Relaxed structures from a DFT study of an adlayer of CoCp on Co/Si-terminated CoSi2(110)

They can include metastable forms and reference structures, such as a clean host or a free molecule. Learned potentials proposed many of the starting structures, and made any amorphous part.

A slab (C25Co35H25Si60), relaxed in rev-vdW-DF2 with the first 54 atoms held:
145
Lattice="11.3475 0 0 -3.7825 10.6985 0 0 0 27.5" pbc="T T F"
Co 0 0 6
Si 6.935 0.446 6
Si 9.456 1.337 6
Co 5.043 1.783 6
Si 0.63 2.229 6
Si 3.152 3.12 6
Co -1.261 3.566 6
Si 5.674 4.012 6
Si 8.195 4.904 6
Co 3.783 5.349 6
Si -0.63 5.795 6
Si 1.891 6.687 6
Co -2.522 7.132 6
Si 4.413 7.578 6
Si 6.935 8.47 6
Co 2.522 8.915 6
Si -1.891 9.361 6
Si 0.63 10.253 6
Si 1.261 0.446 7.891
Co 8.195 0.892 7.891
Si 3.783 1.337 7.891
Si 6.304 2.229 7.891
Co 1.891 2.675 7.891
Si 8.826 3.12 7.891
Si 0 4.012 7.891
Co 6.935 4.458 7.891
Si 2.522 4.904 7.891
Si 5.043 5.795 7.891
Co 0.63 6.241 7.891
Si 7.565 6.687 7.891
Si -1.261 7.578 7.891
Co 5.674 8.024 7.891
Si 1.261 8.47 7.891
Si 3.782 9.361 7.891
Co -0.63 9.807 7.891
Si 6.304 10.253 7.891
Co 0 0 9.783
Si 6.935 0.446 9.783
Si 9.456 1.337 9.783
Co 5.043 1.783 9.783
Si 0.63 2.229 9.783
Si 3.152 3.12 9.783
Co -1.261 3.566 9.783
Si 5.674 4.012 9.783
Si 8.195 4.904 9.783
Co 3.783 5.349 9.783
Si -0.63 5.795 9.783
Si 1.891 6.687 9.783
Co -2.522 7.132 9.783
Si 4.413 7.578 9.783
Si 6.935 8.47 9.783
Co 2.522 8.915 9.783
Si -1.891 9.361 9.783
Si 0.63 10.253 9.783
Si 2.521 4.881 11.55
Si 5.07 5.823 11.622
Si 6.255 10.261 11.613
Si 1.246 0.374 11.674
Co 8.122 0.94 11.742
Si 3.795 1.327 11.688
Si 6.206 2.211 11.693
Co 1.859 2.646 11.739
Si 8.912 3.109 11.658
Si -0.051 3.959 11.663
Co 6.97 4.4 11.722
Co 0.646 6.19 11.681
Si 7.566 6.702 11.661
Si -1.266 7.57 11.661
Co 5.652 8.052 11.677
Si 1.302 8.477 11.721
Si 3.715 9.367 11.738
Co -0.595 9.795 11.732
Si 3.248 3.209 13.369
Si 5.539 4.156 13.434
Si 8.347 4.941 13.417
Co 3.678 5.419 13.389
Si 9.546 1.238 13.511
Si 0.593 1.97 13.528
Si -0.705 5.859 13.502
Si 1.814 6.748 13.533
Co 8.819 7.103 13.53
Co 7.494 10.504 13.464
Si 6.897 0.436 13.596
Co 1.222 4.49 13.624
Si 4.451 7.588 13.567
Si -1.847 9.343 13.58
Si 0.599 10.374 13.587
Co 5.018 1.897 13.71
Co 7.653 2.674 13.703
Co -1.187 3.496 13.683
Si 6.822 8.263 13.671
Co 2.478 8.935 13.739
C 5.862 4.237 15.299
Co 3.111 7.037 15.262
Co 8.196 8.858 15.3
C 0.839 2.281 15.435
C 7.289 3.819 15.437
Co 5.678 0.064 15.488
C 5.087 2.927 15.488
C 1.543 3.596 15.478
C -0.605 2.655 15.645
C 0.596 4.649 15.615
C 7.375 2.436 15.749
C -0.741 4.05 15.735
H 8.022 4.556 15.771
H 2.54 3.67 15.888
H 5.569 5.101 15.894
C 2.331 8.684 15.933
H 1.263 1.471 16.036
H 10.016 1.929 15.998
H 4.13 2.997 16.008
H 0.833 5.63 16.019
H 0.077 8.656 16.006
C 6.002 1.946 16.083
H -1.568 4.583 16.198
H 8.232 1.99 16.254
H 2.258 7.51 16.44
C 0.986 9.136 16.354
H 3.675 4.826 16.475
H 4.31 9.633 16.473
C 3.236 9.607 16.615
H 5.489 6.748 16.772
C 3.471 5.788 16.931
H 5.877 8.726 16.947
H -1.43 10.363 16.947
H 11.075 0.307 16.964
H 7.607 6.643 17.006
H -1.249 7.632 17.046
C 7.867 7.699 16.994
C -2.157 8.227 17.005
C 6.954 8.798 16.97
C -2.254 9.659 16.979
C 7.708 10.004 16.961
H 5.85 1.933 17.177
C 4.529 6.702 17.27
C 1.103 10.142 17.341
C 2.5 10.418 17.49
H 0.307 10.621 17.903
C 2.453 5.964 17.961
H 1.537 5.383 18.051
H 6.71 0.464 18.157
C 4.154 7.415 18.416
C 2.878 6.956 18.837
H 4.739 8.192 18.907
H 2.316 7.336 19.689

A slab (C25Co35H25Si60, net moment 1.6 μB), relaxed in rev-vdW-DF2 with the first 54 atoms held:
145
Lattice="11.3475 0 0 -3.7825 10.6985 0 0 0 27.5" pbc="T T F"
Co 0 0 6
Si 6.935 0.446 6
Si 9.456 1.337 6
Co 5.043 1.783 6
Si 0.63 2.229 6
Si 3.152 3.12 6
Co -1.261 3.566 6
Si 5.674 4.012 6
Si 8.195 4.904 6
Co 3.783 5.349 6
Si -0.63 5.795 6
Si 1.891 6.687 6
Co -2.522 7.132 6
Si 4.413 7.578 6
Si 6.935 8.47 6
Co 2.522 8.915 6
Si -1.891 9.361 6
Si 0.63 10.253 6
Si 1.261 0.446 7.891
Co 8.195 0.892 7.891
Si 3.783 1.337 7.891
Si 6.304 2.229 7.891
Co 1.891 2.675 7.891
Si 8.826 3.12 7.891
Si 0 4.012 7.891
Co 6.935 4.458 7.891
Si 2.522 4.904 7.891
Si 5.043 5.795 7.891
Co 0.63 6.241 7.891
Si 7.565 6.687 7.891
Si -1.261 7.578 7.891
Co 5.674 8.024 7.891
Si 1.261 8.47 7.891
Si 3.782 9.361 7.891
Co -0.63 9.807 7.891
Si 6.304 10.253 7.891
Co 0 0 9.783
Si 6.935 0.446 9.783
Si 9.456 1.337 9.783
Co 5.043 1.783 9.783
Si 0.63 2.229 9.783
Si 3.152 3.12 9.783
Co -1.261 3.566 9.783
Si 5.674 4.012 9.783
Si 8.195 4.904 9.783
Co 3.783 5.349 9.783
Si -0.63 5.795 9.783
Si 1.891 6.687 9.783
Co -2.522 7.132 9.783
Si 4.413 7.578 9.783
Si 6.935 8.47 9.783
Co 2.522 8.915 9.783
Si -1.891 9.361 9.783
Si 0.63 10.253 9.783
Si 1.254 0.421 11.582
Si 3.814 1.382 11.646
Si 5.05 5.798 11.609
Si 7.564 6.677 11.644
Si -1.256 7.587 11.634
Si 6.317 10.24 11.566
Si 6.239 2.233 11.695
Co 1.91 2.668 11.75
Si 8.86 3.121 11.681
Si -0.004 4.043 11.661
Co 6.929 4.421 11.664
Si 2.535 4.931 11.658
Co 5.632 8.009 11.749
Si 1.322 8.498 11.703
Si 3.72 9.35 11.701
Co -0.583 9.827 11.717
Co 8.177 0.869 11.788
Co 0.654 6.28 11.774
Si 0.518 2.199 13.44
Si 5.544 4.027 13.424
Si 8.178 4.873 13.437
Co 7.573 10.647 13.414
Si 9.556 1.445 13.468
Co 3.817 5.47 13.462
Co -2.458 7.042 13.475
Si 0.769 10.222 13.477
Si 6.782 0.687 13.561
Co 2.457 0.751 13.599
Si 3.079 3.37 13.608
Co -1.204 3.647 13.563
Si 1.877 6.846 13.571
Si 7.083 8.359 13.627
Si -1.924 9.246 13.608
Co 5.254 9.673 13.593
Co 4.824 1.839 13.651
Si -0.546 5.819 13.688
Si 4.458 7.571 13.752
Co 2.695 9.124 13.816
C 7.469 1.024 15.303
C 8.959 1.295 15.306
Co 9.217 5.408 15.293
Co 3.033 6.929 15.406
C 5.797 10.642 15.408
C 2.133 1.603 15.483
C 2.854 2.911 15.485
Co -2.801 8.232 15.495
C 3.472 10.218 15.52
C 3.077 0.546 15.569
C 4.307 2.533 15.647
C 4.817 9.651 15.611
C 4.417 1.134 15.671
H 6.834 10.504 15.712
H 1.126 1.544 15.899
H 6.865 1.679 15.935
H -0.912 10.249 15.947
H 9.351 2.017 16.025
H 5.063 3.218 16.028
H 5.237 0.581 16.114
H 5.028 8.695 16.079
H 2.438 3.65 16.161
H 2.708 9.919 16.235
H 7.823 3.159 16.296
H 6.544 5.505 16.276
H 1.209 5.084 16.453
C 8.267 4.099 16.58
C 7.577 5.34 16.582
H -2.855 10.486 16.593
C 1.955 5.813 16.762
H 3.9 4.671 16.936
H 0.722 7.689 16.86
C 9.612 4.326 17.023
C 3.355 5.604 16.981
C 8.484 6.345 17.038
C 1.688 7.202 16.975
H -0.958 3.573 17.142
C -2.867 9.585 17.203
C -1.607 5.712 17.318
C 3.938 6.85 17.356
H 8.163 7.325 17.386
C 2.909 7.823 17.37
H 4.982 7.013 17.621
H -0.729 6.208 17.719
H 3.035 8.856 17.677
H -0.66 9.327 17.673
H 6.306 9.529 17.826
C -1.7 9.165 17.952
C 7.34 9.275 18.044
C -2.126 8.569 19.135
C 7.8 8.642 19.194
H -1.483 8.115 19.888
H 7.179 8.255 20.001

A slab (C25Co35H25Si60, net moment 1.6 μB), relaxed in rev-vdW-DF2 with the first 54 atoms held:
145
Lattice="11.3475 0 0 -3.7825 10.6985 0 0 0 27.5" pbc="T T F"
Co 0 0 6
Si 6.935 0.446 6
Si 9.456 1.337 6
Co 5.043 1.783 6
Si 0.63 2.229 6
Si 3.152 3.12 6
Co -1.261 3.566 6
Si 5.674 4.012 6
Si 8.195 4.904 6
Co 3.783 5.349 6
Si -0.63 5.795 6
Si 1.891 6.687 6
Co -2.522 7.132 6
Si 4.413 7.578 6
Si 6.935 8.47 6
Co 2.522 8.915 6
Si -1.891 9.361 6
Si 0.63 10.253 6
Si 1.261 0.446 7.891
Co 8.195 0.892 7.891
Si 3.783 1.337 7.891
Si 6.304 2.229 7.891
Co 1.891 2.675 7.891
Si 8.826 3.12 7.891
Si 0 4.012 7.891
Co 6.935 4.458 7.891
Si 2.522 4.904 7.891
Si 5.043 5.795 7.891
Co 0.63 6.241 7.891
Si 7.565 6.687 7.891
Si -1.261 7.578 7.891
Co 5.674 8.024 7.891
Si 1.261 8.47 7.891
Si 3.782 9.361 7.891
Co -0.63 9.807 7.891
Si 6.304 10.253 7.891
Co 0 0 9.783
Si 6.935 0.446 9.783
Si 9.456 1.337 9.783
Co 5.043 1.783 9.783
Si 0.63 2.229 9.783
Si 3.152 3.12 9.783
Co -1.261 3.566 9.783
Si 5.674 4.012 9.783
Si 8.195 4.904 9.783
Co 3.783 5.349 9.783
Si -0.63 5.795 9.783
Si 1.891 6.687 9.783
Co -2.522 7.132 9.783
Si 4.413 7.578 9.783
Si 6.935 8.47 9.783
Co 2.522 8.915 9.783
Si -1.891 9.361 9.783
Si 0.63 10.253 9.783
Si 1.254 0.422 11.582
Si 3.814 1.383 11.646
Si 5.05 5.799 11.608
Si 7.566 6.678 11.645
Si -1.257 7.587 11.635
Si 6.318 10.242 11.565
Si 6.239 2.235 11.695
Co 1.909 2.67 11.749
Si 8.859 3.124 11.68
Si -0.004 4.044 11.662
Co 6.93 4.424 11.664
Si 2.536 4.932 11.658
Co 5.632 8.011 11.748
Si 1.323 8.499 11.704
Si 3.72 9.352 11.701
Co -0.583 9.828 11.717
Co 8.176 0.871 11.786
Co 0.656 6.282 11.776
Si 0.519 2.202 13.44
Si 5.545 4.03 13.425
Si 8.175 4.875 13.442
Co 7.573 10.649 13.416
Si 9.557 1.447 13.462
Co 3.818 5.473 13.462
Co -2.459 7.044 13.479
Si 0.77 10.225 13.477
Si 6.782 0.691 13.56
Co 2.457 0.753 13.6
Si 3.08 3.374 13.606
Co -1.205 3.649 13.564
Si 1.878 6.849 13.575
Si 7.081 8.361 13.626
Si -1.923 9.248 13.608
Co 5.253 9.678 13.589
Co 4.823 1.842 13.651
Si -0.546 5.821 13.687
Si 4.459 7.575 13.75
Co 2.696 9.129 13.817
C 7.471 1.036 15.3
C 8.962 1.307 15.3
Co 9.222 5.409 15.295
Co 3.043 6.934 15.408
C 5.8 10.653 15.4
C 2.133 1.609 15.483
C 2.854 2.917 15.483
Co -2.809 8.247 15.494
C 3.475 10.23 15.519
C 3.077 0.552 15.571
C 4.307 2.539 15.646
C 4.819 9.663 15.606
C 4.417 1.14 15.671
H 6.837 10.516 15.704
H 1.126 1.552 15.899
H 6.868 1.694 15.928
H 9.358 2.029 16.016
H 5.063 3.224 16.026
H -0.913 10.256 15.95
H 5.237 0.589 16.116
H 5.032 8.707 16.074
H 2.437 3.659 16.156
H 2.713 9.93 16.236
H 7.849 3.159 16.341
H 6.557 5.497 16.297
H 1.217 5.105 16.478
C 8.291 4.106 16.605
C 7.593 5.343 16.597
H -2.861 10.501 16.598
C 1.971 5.829 16.777
H 3.907 4.671 16.934
H 0.755 7.717 16.886
C 9.638 4.347 17.034
C 3.371 5.609 16.982
C 8.496 6.358 17.036
C 1.718 7.221 16.991
H -0.927 3.601 17.155
C -2.876 9.598 17.204
C -1.588 5.737 17.312
C 3.968 6.851 17.349
H 8.169 7.339 17.378
C 2.948 7.832 17.372
H 5.016 7.006 17.602
H -0.712 6.244 17.702
H 3.086 8.865 17.674
H -0.672 9.346 17.692
H 6.292 9.535 17.814
C -1.713 9.182 17.964
C 7.326 9.282 18.036
C -2.147 8.582 19.142
C 7.778 8.649 19.189
H -1.508 8.129 19.899
H 7.152 8.259 19.991

A slab (C25Co35H25Si60, net moment 1.3 μB), relaxed in rev-vdW-DF2 with the first 54 atoms held:
145
Lattice="11.3475 0 0 -3.7825 10.6985 0 0 0 27.5" pbc="T T F"
Co 0 0 6
Si 6.935 0.446 6
Si 9.456 1.337 6
Co 5.043 1.783 6
Si 0.63 2.229 6
Si 3.152 3.12 6
Co -1.261 3.566 6
Si 5.674 4.012 6
Si 8.195 4.904 6
Co 3.783 5.349 6
Si -0.63 5.795 6
Si 1.891 6.687 6
Co -2.522 7.132 6
Si 4.413 7.578 6
Si 6.935 8.47 6
Co 2.522 8.915 6
Si -1.891 9.361 6
Si 0.63 10.253 6
Si 1.261 0.446 7.891
Co 8.195 0.892 7.891
Si 3.783 1.337 7.891
Si 6.304 2.229 7.891
Co 1.891 2.675 7.891
Si 8.826 3.12 7.891
Si 0 4.012 7.891
Co 6.935 4.458 7.891
Si 2.522 4.904 7.891
Si 5.043 5.795 7.891
Co 0.63 6.241 7.891
Si 7.565 6.687 7.891
Si -1.261 7.578 7.891
Co 5.674 8.024 7.891
Si 1.261 8.47 7.891
Si 3.782 9.361 7.891
Co -0.63 9.807 7.891
Si 6.304 10.253 7.891
Co 0 0 9.783
Si 6.935 0.446 9.783
Si 9.456 1.337 9.783
Co 5.043 1.783 9.783
Si 0.63 2.229 9.783
Si 3.152 3.12 9.783
Co -1.261 3.566 9.783
Si 5.674 4.012 9.783
Si 8.195 4.904 9.783
Co 3.783 5.349 9.783
Si -0.63 5.795 9.783
Si 1.891 6.687 9.783
Co -2.522 7.132 9.783
Si 4.413 7.578 9.783
Si 6.935 8.47 9.783
Co 2.522 8.915 9.783
Si -1.891 9.361 9.783
Si 0.63 10.253 9.783
Si 8.711 3.102 11.485
Si 5.14 5.862 11.539
Si 1.204 0.402 11.622
Si 3.781 1.348 11.599
Si 2.469 4.906 11.621
Si 1.294 8.441 11.581
Si 3.794 9.377 11.594
Si -0.049 3.949 11.685
Co 6.935 4.484 11.689
Si -1.33 7.539 11.695
Co 5.724 8.059 11.678
Co -0.642 9.778 11.687
Si 6.341 10.294 11.654
Si 6.262 2.237 11.76
Co 1.845 2.635 11.816
Co 0.569 6.22 11.811
Si 7.63 6.684 11.751
Co 8.238 0.93 11.897
Co 9.74 3.357 13.349
Co 3.962 5.442 13.297
Co 2.553 8.926 13.437
Si 0.751 10.309 13.413
Si 3.204 3.381 13.456
Si -0.75 5.446 13.533
Co 7.593 10.586 13.538
Si 6.823 0.505 13.649
Co 2.471 0.756 13.571
Co 4.817 1.82 13.603
Si 5.708 4.003 13.63
Si 2.019 6.601 13.57
Si 4.397 7.536 13.641
Co 0.093 8.185 13.597
Si 6.985 8.318 13.603
Si -1.899 9.305 13.648
Co 5.063 9.657 13.565
Si 0.455 2.289 13.659
Si 8.112 4.926 13.692
Co -2.331 7.074 13.778
Si 9.548 1.205 13.923
C 2.682 3.331 15.281
C -0.091 5.636 15.302
C 3.771 2.259 15.416
C 1.32 2.64 15.39
Co 7.077 3.941 15.432
C 1.282 6.323 15.353
C 3.083 0.991 15.548
C 7.226 0.993 15.539
C 1.686 1.193 15.467
C -1.174 6.716 15.536
C 0.95 7.784 15.481
Co 8.082 8.777 15.479
C 8.739 0.8 15.612
C -0.436 7.979 15.626
H 6.839 2.014 15.725
C 5.008 9.978 15.673
H 0.976 0.456 15.822
H 1.686 8.513 15.817
H 2.831 4.231 15.881
H -0.191 4.751 15.938
H 3.546 0.113 16
H 4.672 2.465 15.991
H 5.94 9.518 15.992
H 1.965 5.956 16.136
H 7.414 6.526 16.132
H -0.864 8.852 16.127
H 0.672 2.98 16.214
H -1.894 6.539 16.334
C 3.802 9.588 16.404
C 2.904 10.612 16.4
H 9.178 1.3 16.502
H 4.965 5.475 16.467
C 7.212 5.551 16.561
C 5.9 4.994 16.749
H 1.899 10.601 16.828
H 3.661 8.606 16.862
C 8.172 4.614 17.089
H 9.251 4.725 17.124
H 7.185 10.679 17.23
C 6.059 3.733 17.386
C -3.464 9.867 17.432
H 6.496 8.098 17.516
C 7.452 3.498 17.572
C 7.512 8.487 17.591
H 5.264 3.061 17.701
H 7.886 2.589 17.983
H 2.147 0.273 18.11
C -2.189 10.035 18.05
C 8.569 7.851 18.31
H 8.591 6.801 18.595
C -1.782 8.8 18.583
H -0.837 8.605 19.089

A slab (C30Co36H30Si60, net moment 1.4 μB), relaxed in rev-vdW-DF2 with the first 54 atoms held:
156
Lattice="11.3475 0 0 -3.7825 10.6985 0 0 0 27.5" pbc="T T F"
Co 0 0 6
Si 6.935 0.446 6
Si 9.456 1.337 6
Co 5.043 1.783 6
Si 0.63 2.229 6
Si 3.152 3.12 6
Co -1.261 3.566 6
Si 5.674 4.012 6
Si 8.195 4.904 6
Co 3.783 5.349 6
Si -0.63 5.795 6
Si 1.891 6.687 6
Co -2.522 7.132 6
Si 4.413 7.578 6
Si 6.935 8.47 6
Co 2.522 8.915 6
Si -1.891 9.361 6
Si 0.63 10.253 6
Si 1.261 0.446 7.891
Co 8.195 0.892 7.891
Si 3.783 1.337 7.891
Si 6.304 2.229 7.891
Co 1.891 2.675 7.891
Si 8.826 3.12 7.891
Si 0 4.012 7.891
Co 6.935 4.458 7.891
Si 2.522 4.904 7.891
Si 5.043 5.795 7.891
Co 0.63 6.241 7.891
Si 7.565 6.687 7.891
Si -1.261 7.578 7.891
Co 5.674 8.024 7.891
Si 1.261 8.47 7.891
Si 3.782 9.361 7.891
Co -0.63 9.807 7.891
Si 6.304 10.253 7.891
Co 0 0 9.783
Si 6.935 0.446 9.783
Si 9.456 1.337 9.783
Co 5.043 1.783 9.783
Si 0.63 2.229 9.783
Si 3.152 3.12 9.783
Co -1.261 3.566 9.783
Si 5.674 4.012 9.783
Si 8.195 4.904 9.783
Co 3.783 5.349 9.783
Si -0.63 5.795 9.783
Si 1.891 6.687 9.783
Co -2.522 7.132 9.783
Si 4.413 7.578 9.783
Si 6.935 8.47 9.783
Co 2.522 8.915 9.783
Si -1.891 9.361 9.783
Si 0.63 10.253 9.783
Si 1.24 8.47 11.541
Si 7.623 6.688 11.625
Si -1.3 7.507 11.623
Si 3.801 9.357 11.636
Si 1.223 0.458 11.683
Co 8.184 0.911 11.702
Si 3.779 1.317 11.666
Si 6.242 2.238 11.677
Co 1.897 2.686 11.673
Si 8.853 3.145 11.671
Si -0.025 3.988 11.69
Si 2.529 4.926 11.7
Si 4.975 5.763 11.663
Co -0.656 9.769 11.722
Si 6.326 10.226 11.67
Co 6.941 4.44 11.751
Co 0.583 6.238 11.771
Co 5.718 8.03 11.773
Si 6.767 0.383 13.33
Si 9.59 1.362 13.348
Si -2.136 9.23 13.27
Co 2.369 8.931 13.373
Si 0.64 2.145 13.529
Si 3.087 3.153 13.486
Co 6.327 6.217 13.501
Si 1.984 6.71 13.463
Si 4.303 7.714 13.501
Co 4.943 1.788 13.589
Co -1.198 3.479 13.597
Si 5.634 3.941 13.575
Co 8.844 7.027 13.558
Si 8.203 4.83 13.662
Co 3.815 5.428 13.722
Si -0.583 5.722 13.732
Co -0.053 8.045 13.664
Si 0.632 10.318 13.665
Co 7.503 10.635 13.658
Si 6.967 8.396 13.902
H 7.663 2.52 14.998
Co 4.197 3.588 15.336
H -1.345 9.797 15.338
H 8.811 0.064 15.367
C 4.251 7.864 15.415
C -0.378 9.297 15.413
Co 5.982 0.298 15.465
Co 9.514 4.925 15.463
C 6.008 6.332 15.511
C 3.664 6.482 15.585
C 7.346 1.772 15.717
C 4.741 5.543 15.651
H -1.281 7.311 15.738
C -0.354 7.881 15.654
H 1.618 4.096 15.847
H 3.593 8.663 15.759
C 7.972 0.488 15.92
H 6.897 5.903 15.948
C 5.642 7.728 16.029
Co 6.892 9.299 15.986
H 2.805 1.699 16.118
H 2.727 6.307 16.099
H 1.562 0.428 16.158
C 0.652 9.944 16.286
H 4.71 4.749 16.503
C 2.335 3.83 16.625
C 0.733 7.636 16.582
C 6.376 1.953 16.746
H 10.561 1.359 16.799
H 9.14 2.435 16.8
C 2.97 2.55 16.771
H 7.124 4.219 16.85
C -2.93 10.57 16.751
H 3.985 0.063 16.864
H 5.735 2.812 16.913
H 1.043 6.65 16.906
C 9.242 3.494 16.97
C 8.172 4.436 16.996
C 1.245 8.813 17.017
C 3.576 10.587 17.041
C 10.927 0.391 17.113
H 5.491 7.612 17.128
H 0.087 3.736 17.342
C -0.901 4.18 17.265
C 8.722 5.71 17.307
H -1.897 8.649 17.313
H 8.175 6.643 17.385
C -2.767 9.292 17.36
C 6.376 0.788 17.54
C -1.233 5.543 17.496
H 3.832 9.621 17.454
H -0.56 6.321 17.827
H 2.007 8.89 17.786
C 2.495 4.518 17.867
C 6.508 10.136 17.944
C 3.5 2.49 18.092
H 2.133 5.515 18.112
C 7.386 9.019 18.07
H 5.721 0.592 18.385
H 5.544 10.241 18.427
H 4.015 1.643 18.536
H 7.174 8.115 18.638
C 3.211 3.698 18.75
H 3.506 3.958 19.765

A slab (C30Co36H30Si60, net moment 2.4 μB), relaxed in rev-vdW-DF2 with the first 54 atoms held:
156
Lattice="11.3475 0 0 -3.7825 10.6985 0 0 0 27.5" pbc="T T F"
Co 0 0 6
Si 6.935 0.446 6
Si 9.456 1.337 6
Co 5.043 1.783 6
Si 0.63 2.229 6
Si 3.152 3.12 6
Co -1.261 3.566 6
Si 5.674 4.012 6
Si 8.195 4.904 6
Co 3.783 5.349 6
Si -0.63 5.795 6
Si 1.891 6.687 6
Co -2.522 7.132 6
Si 4.413 7.578 6
Si 6.935 8.47 6
Co 2.522 8.915 6
Si -1.891 9.361 6
Si 0.63 10.253 6
Si 1.261 0.446 7.891
Co 8.195 0.892 7.891
Si 3.783 1.337 7.891
Si 6.304 2.229 7.891
Co 1.891 2.675 7.891
Si 8.826 3.12 7.891
Si 0 4.012 7.891
Co 6.935 4.458 7.891
Si 2.522 4.904 7.891
Si 5.043 5.795 7.891
Co 0.63 6.241 7.891
Si 7.565 6.687 7.891
Si -1.261 7.578 7.891
Co 5.674 8.024 7.891
Si 1.261 8.47 7.891
Si 3.782 9.361 7.891
Co -0.63 9.807 7.891
Si 6.304 10.253 7.891
Co 0 0 9.783
Si 6.935 0.446 9.783
Si 9.456 1.337 9.783
Co 5.043 1.783 9.783
Si 0.63 2.229 9.783
Si 3.152 3.12 9.783
Co -1.261 3.566 9.783
Si 5.674 4.012 9.783
Si 8.195 4.904 9.783
Co 3.783 5.349 9.783
Si -0.63 5.795 9.783
Si 1.891 6.687 9.783
Co -2.522 7.132 9.783
Si 4.413 7.578 9.783
Si 6.935 8.47 9.783
Co 2.522 8.915 9.783
Si -1.891 9.361 9.783
Si 0.63 10.253 9.783
Si 1.223 8.438 11.54
Si 3.745 1.336 11.624
Si 6.319 2.239 11.6
Si 4.975 5.809 11.625
Si 7.604 6.731 11.643
Si 1.237 0.417 11.717
Co 8.224 0.902 11.662
Co 1.878 2.679 11.667
Si 8.863 3.138 11.684
Si -0.036 3.982 11.709
Co 6.963 4.476 11.692
Si 2.5 4.907 11.695
Si -1.331 7.553 11.679
Si 3.749 9.392 11.656
Si 6.342 10.238 11.694
Co 0.545 6.232 11.773
Co 5.659 8.045 11.81
Co -0.59 9.781 11.791
Si 5.507 3.914 13.332
Si 6.878 0.463 13.369
Si 9.505 1.329 13.439
Co 5.003 1.784 13.433
Co 2.212 9.075 13.404
Si 0.631 2.153 13.483
Co 6.355 6.142 13.501
Si 1.935 6.768 13.472
Si 4.166 7.8 13.506
Si -2.021 9.306 13.509
Si 3.112 3.119 13.605
Co 10.12 3.463 13.625
Co 3.784 5.436 13.597
Co 8.804 7.069 13.627
Si 8.194 4.801 13.656
Si -0.667 5.716 13.682
Si 6.921 8.431 13.747
Co 7.498 10.663 13.689
Co -0.055 8.021 13.778
Si 0.284 10.323 14.069
Co 5.798 0.456 15.302
Co 3.523 1.567 15.301
H 7.545 2.574 15.412
C 4.267 7.741 15.406
Co 9.472 4.966 15.471
C 5.062 5.506 15.476
C 3.864 6.275 15.488
C 6.198 6.41 15.489
H 8.573 0.091 15.756
H 5.096 4.478 15.843
H 1.053 5.787 15.848
H -0.987 7.437 15.769
Co 6.843 9.326 15.841
H 7.142 6.072 15.89
C 0.047 7.807 15.879
H 3.539 8.418 15.858
C 7.112 1.794 16.028
C 5.673 7.745 15.972
H -1.98 10.581 15.968
H 3.013 5.993 16.083
C 7.647 0.472 16.187
H 2.612 4.34 16.178
H 1.472 2.022 16.32
C 0.99 6.768 16.316
H -0.385 1.394 16.377
C -2.838 10.295 16.569
H 9.375 2.424 16.668
C 11.132 0.409 16.794
C 5.906 1.871 16.789
C 2.371 2.261 16.891
H 5.265 2.738 16.942
C 9.381 3.48 16.9
H 7.187 4.021 16.946
C 0.132 8.818 16.937
C 2.823 3.626 16.962
C 8.224 4.313 17.045
H -0.444 9.734 16.976
H 5.543 7.625 17.07
C 2.996 10.446 17.053
H 0.218 3.939 17.184
C -0.817 4.275 17.188
C -2.975 9.095 17.318
C 5.713 0.602 17.424
C 8.667 5.603 17.423
H -2.252 8.291 17.372
H 3.127 9.424 17.389
C -1.273 5.58 17.527
C 1.552 7.121 17.517
H 8.031 6.457 17.633
C 6.501 10.41 17.696
H -0.661 6.407 17.86
C 0.978 8.375 17.922
C 7.126 9.168 17.991
H 9.329 0.052 18.084
H 4.885 0.369 18.079
H 2.242 6.52 18.11
C 2.709 1.655 18.155
C 3.471 3.821 18.178
H 2.444 0.646 18.47
H 3.956 4.737 18.516
H 6.707 8.393 18.63
C 3.395 2.598 18.914
H 1.182 8.878 18.868
H 3.81 2.436 19.909
